Relaxed structures from a DFT study of a Si dangling bond (backed by three Si) near the interface of Al2O3 on Si(001)

They can include metastable forms and reference structures, such as a clean host or a free molecule. Learned potentials proposed many of the starting structures, and made any amorphous part.

A reaction's end (Al54H6O94Si104), relaxed in HSE06:
258
Lattice="10.8885 0 0 0 10.8885 0 0.0498 0.3116 31.9149" pbc="T T T"
O 1.425 4.233 0.081
O 4.022 7.095 0.128
Si 0.219 5.29 0.541
Si 5.098 5.927 0.536
Si 6.001 10.426 0.509
Si 8.367 2.581 0.554
Si 10.691 0.46 0.687
Si 2.545 3.187 0.716
Si 3.028 8.251 0.731
Si 7.732 8.77 0.664
Si 6.863 1.339 1.844
Si 1.371 6.958 1.816
Si 6.794 6.98 1.85
Si 9.549 4.169 1.889
Si 9.492 9.71 1.892
Si 1.42 1.556 1.981
Si 4.102 4.343 1.982
Si 4.303 9.681 2.006
Si 2.841 0.163 3.239
Si 5.515 2.845 3.15
Si 8.196 5.6 3.169
Si 0.032 8.324 3.175
Si 10.887 2.867 3.333
Si 2.706 5.664 3.312
Si 8.205 0.147 3.352
Si 5.538 8.278 3.378
Si 6.852 4.224 4.544
Si 1.418 9.681 4.55
Si 4.157 1.549 4.597
Si 1.382 4.258 4.645
Si 9.556 6.969 4.56
Si 9.561 1.511 4.687
Si 4.103 6.967 4.672
Si 6.881 9.653 4.706
Si 5.493 5.572 5.942
Si 0.075 0.137 5.956
Si 5.493 0.173 5.984
Si 2.774 2.889 5.961
Si 8.192 2.904 5.977
Si 0.023 5.63 5.968
Si 2.75 8.35 5.976
Si 8.249 8.296 6.009
Si 1.417 1.512 7.319
Si 6.853 1.534 7.348
Si 4.137 4.24 7.316
Si 9.562 4.259 7.33
Si 6.85 6.933 7.325
Si 1.403 6.982 7.333
Si 4.117 9.698 7.334
Si 9.616 9.68 7.331
Si 2.761 0.158 8.694
Si 8.25 0.163 8.672
Si 0.041 2.877 8.668
Si 5.484 2.9 8.687
Si 2.787 5.611 8.666
Si 8.214 5.603 8.7
Si 0.066 8.343 8.703
Si 5.492 8.321 8.669
Si 4.125 1.528 10.018
Si 1.412 4.248 10.004
Si 9.578 6.993 10.032
Si 6.884 9.681 10.01
Si 9.583 1.524 10.071
Si 6.856 4.244 10.055
Si 4.147 6.958 10.051
Si 1.406 9.698 10.081
Si 5.541 0.195 11.325
Si 0.057 5.624 11.345
Si 2.753 2.876 11.361
Si 8.189 2.874 11.421
Si 5.547 5.63 11.426
Si 2.777 8.315 11.4
Si 8.225 8.333 11.41
Si 0.043 0.164 11.461
Si 4.218 9.704 12.636
Si 4.168 4.197 12.674
Si 9.555 4.305 12.689
Si 1.396 6.947 12.748
Si 6.836 1.498 12.804
Si 1.418 1.555 12.789
Si 6.926 6.979 12.832
Si 9.532 9.694 12.82
Si 2.908 0.155 14
Si 2.835 5.549 13.986
Si 5.463 2.882 14.137
Si 10.851 2.969 14.054
Si 10.894 8.285 14.123
Si 5.557 8.439 14.074
Si 8.147 0.151 14.229
Si 8.297 5.59 14.212
Si 4.184 6.992 15.232
Si 1.492 9.699 15.249
Si 1.446 4.248 15.349
Si 4.124 1.5 15.541
Si 9.463 1.662 15.474
Si 6.828 4.222 15.507
Si 9.618 6.972 15.667
Si 6.779 9.699 15.697
Si 0.503 0.643 16.254
Si 2.176 2.338 16.514
Si 5.716 5.938 16.636
Si 2.724 8.196 16.56
Si 0.557 5.882 16.756
Si 7.902 2.726 17.012
Si 8.001 8.132 17.014
Si 5.591 0.428 17.085
O 1.578 7.129 17.067
O 6.879 6.94 17.268
H 10.74 2.938 17.422
O 6.962 1.371 17.499
H 4.943 5.389 17.766
O 3.61 8.744 17.779
O 0.327 0.252 17.881
H 10.187 3.148 17.888
O 2.114 2.354 18.176
O 0.541 5.17 18.226
H 0.597 10.225 18.171
O 8.228 3.36 18.443
O 8.564 8.777 18.379
O 5.193 0.372 18.715
Al 1.063 3.608 19.247
Al 1.566 0.815 19.268
Al 7.031 0.884 19.412
O 1.632 9.921 19.4
Al 3.691 8.304 19.452
O 8.787 0.622 19.638
O 5.404 7.611 19.62
O 2.495 4.615 19.664
O 5.422 4.691 19.84
Al 1.169 6.022 19.792
O 0.425 2.055 19.862
O 7.911 5.613 19.869
Al 8.667 9.635 19.939
O 2.268 7.425 20.03
Al 7.598 3.776 20.149
Al 6.248 6.16 20.052
O 10.707 7.192 20.164
O 6.563 2.287 20.312
O 6.918 10.149 20.281
Al 4.44 0.223 20.404
Al 0.88 8.716 20.448
O 2.898 1.061 20.463
O 0.226 4.662 20.547
Al 3.919 4.407 20.608
Al 9.838 1.597 20.676
Al 9.119 6.617 20.721
O 4.288 9.418 20.694
O 10.204 9.638 20.808
Al 6.011 8.732 20.955
O 8.097 8.108 21.083
O 9.045 3.126 21.157
O 4.13 3.008 21.651
O 6.123 6.6 21.802
O 5.248 0.713 21.914
Al 2.776 1.899 22.022
O 3.428 5.478 22.034
O 10.546 0.913 22.123
Al 5.849 2.479 22.077
O 6.917 4.042 22.062
Al 10.437 4.434 22.139
O 9.076 5.676 22.245
O 1.37 9.167 22.168
O 1.518 3.124 22.397
Al 10.636 10.016 22.554
O 6.23 9.131 22.727
Al 4.672 6.457 22.767
O 7.367 1.662 22.915
Al 8.194 8.433 22.89
Al 6.676 10.923 22.922
Al 8.322 3.117 22.964
Al 2.181 4.641 22.995
O 0.728 5.609 23.035
Al 7.225 5.563 23.105
O 9.986 8.282 23.187
O 2.145 0.888 23.304
O 3.996 7.953 23.272
O 8.358 10.202 23.277
O 10.067 3.183 23.436
Al 2.433 8.73 23.445
Al 0.434 1.835 23.506
O 5.291 2.717 23.982
O 5.493 5.556 24.003
Al 10.905 6.977 23.951
O 7.649 7.139 23.965
O 7.953 4.338 24.313
Al 4.981 9.171 24.281
O 10.784 10.748 24.294
O 2.986 4.14 24.46
O 5.728 10.814 24.497
O 1.472 7.802 24.603
Al 4.756 4.191 24.717
O 3.195 9.751 24.715
Al 9.153 10.446 24.861
Al 2.103 0.412 25.06
Al 5.059 1.403 25.09
O 1.028 2.049 25.285
O 10.273 6.125 25.358
Al 8.876 5.049 25.592
O 3.421 1.541 25.662
Al 7.395 7.666 25.652
O 5.708 8.285 25.653
O 8.559 9.017 25.718
Al 2.333 3.114 25.849
O 8.545 0.572 26.198
Al 1.995 8.417 26.225
O 7.735 6.091 26.447
O 4.514 4.328 26.493
O 1.449 10.199 26.461
O 5.857 1.978 26.574
O 1.857 4.863 26.632
O 9.868 4.208 26.815
O 3.47 7.42 26.768
Al 0.277 5.729 26.927
Al 3.422 5.687 27.072
Al 7.346 1.344 27.184
O 0.793 7.5 27.2
Al 5.196 8.102 27.429
Al 8.227 9.738 27.37
O 2.773 2.85 27.713
Al 4.74 2.851 27.697
O 7.241 8.274 27.684
Al 0.416 10.843 27.761
Al 9.666 2.963 27.995
O 9.937 9.713 27.962
O 7.957 2.63 28.171
Al 7.617 6.576 28.172
O 7.054 10.869 28.232
O 10.62 1.51 28.332
O 5.654 6.523 28.259
O 4.692 9.409 28.399
Al 10.637 8.124 28.496
O 9.426 6.888 28.554
O 0.499 5.222 28.69
O 4.441 1.341 28.804
Al 1.906 4.191 28.776
O 3.331 5.255 28.843
Al 2.713 1.538 28.957
O 5.614 3.763 28.97
O 1.801 10.944 28.951
Al 5.458 10.736 29.139
O 7.962 5.21 29.289
Al 5.01 5.385 29.423
Al 7.3 3.621 29.535
Al 9.809 5.4 29.626
O 9.89 3.499 29.68
O 1.648 2.714 29.851
O 0.559 8.602 29.886
Al 10.867 2.082 30.169
Al 1.4 9.95 30.392
O 5.713 10.901 30.855
O 0.404 0.452 31.043
O 5.52 5.571 31.039
O 7.537 3.164 31.164
O 10.284 5.999 31.178
H 8.206 8.704 31.198
H 3.385 2.862 31.543
O 2.603 9.614 31.526
O 9.788 1.999 31.895
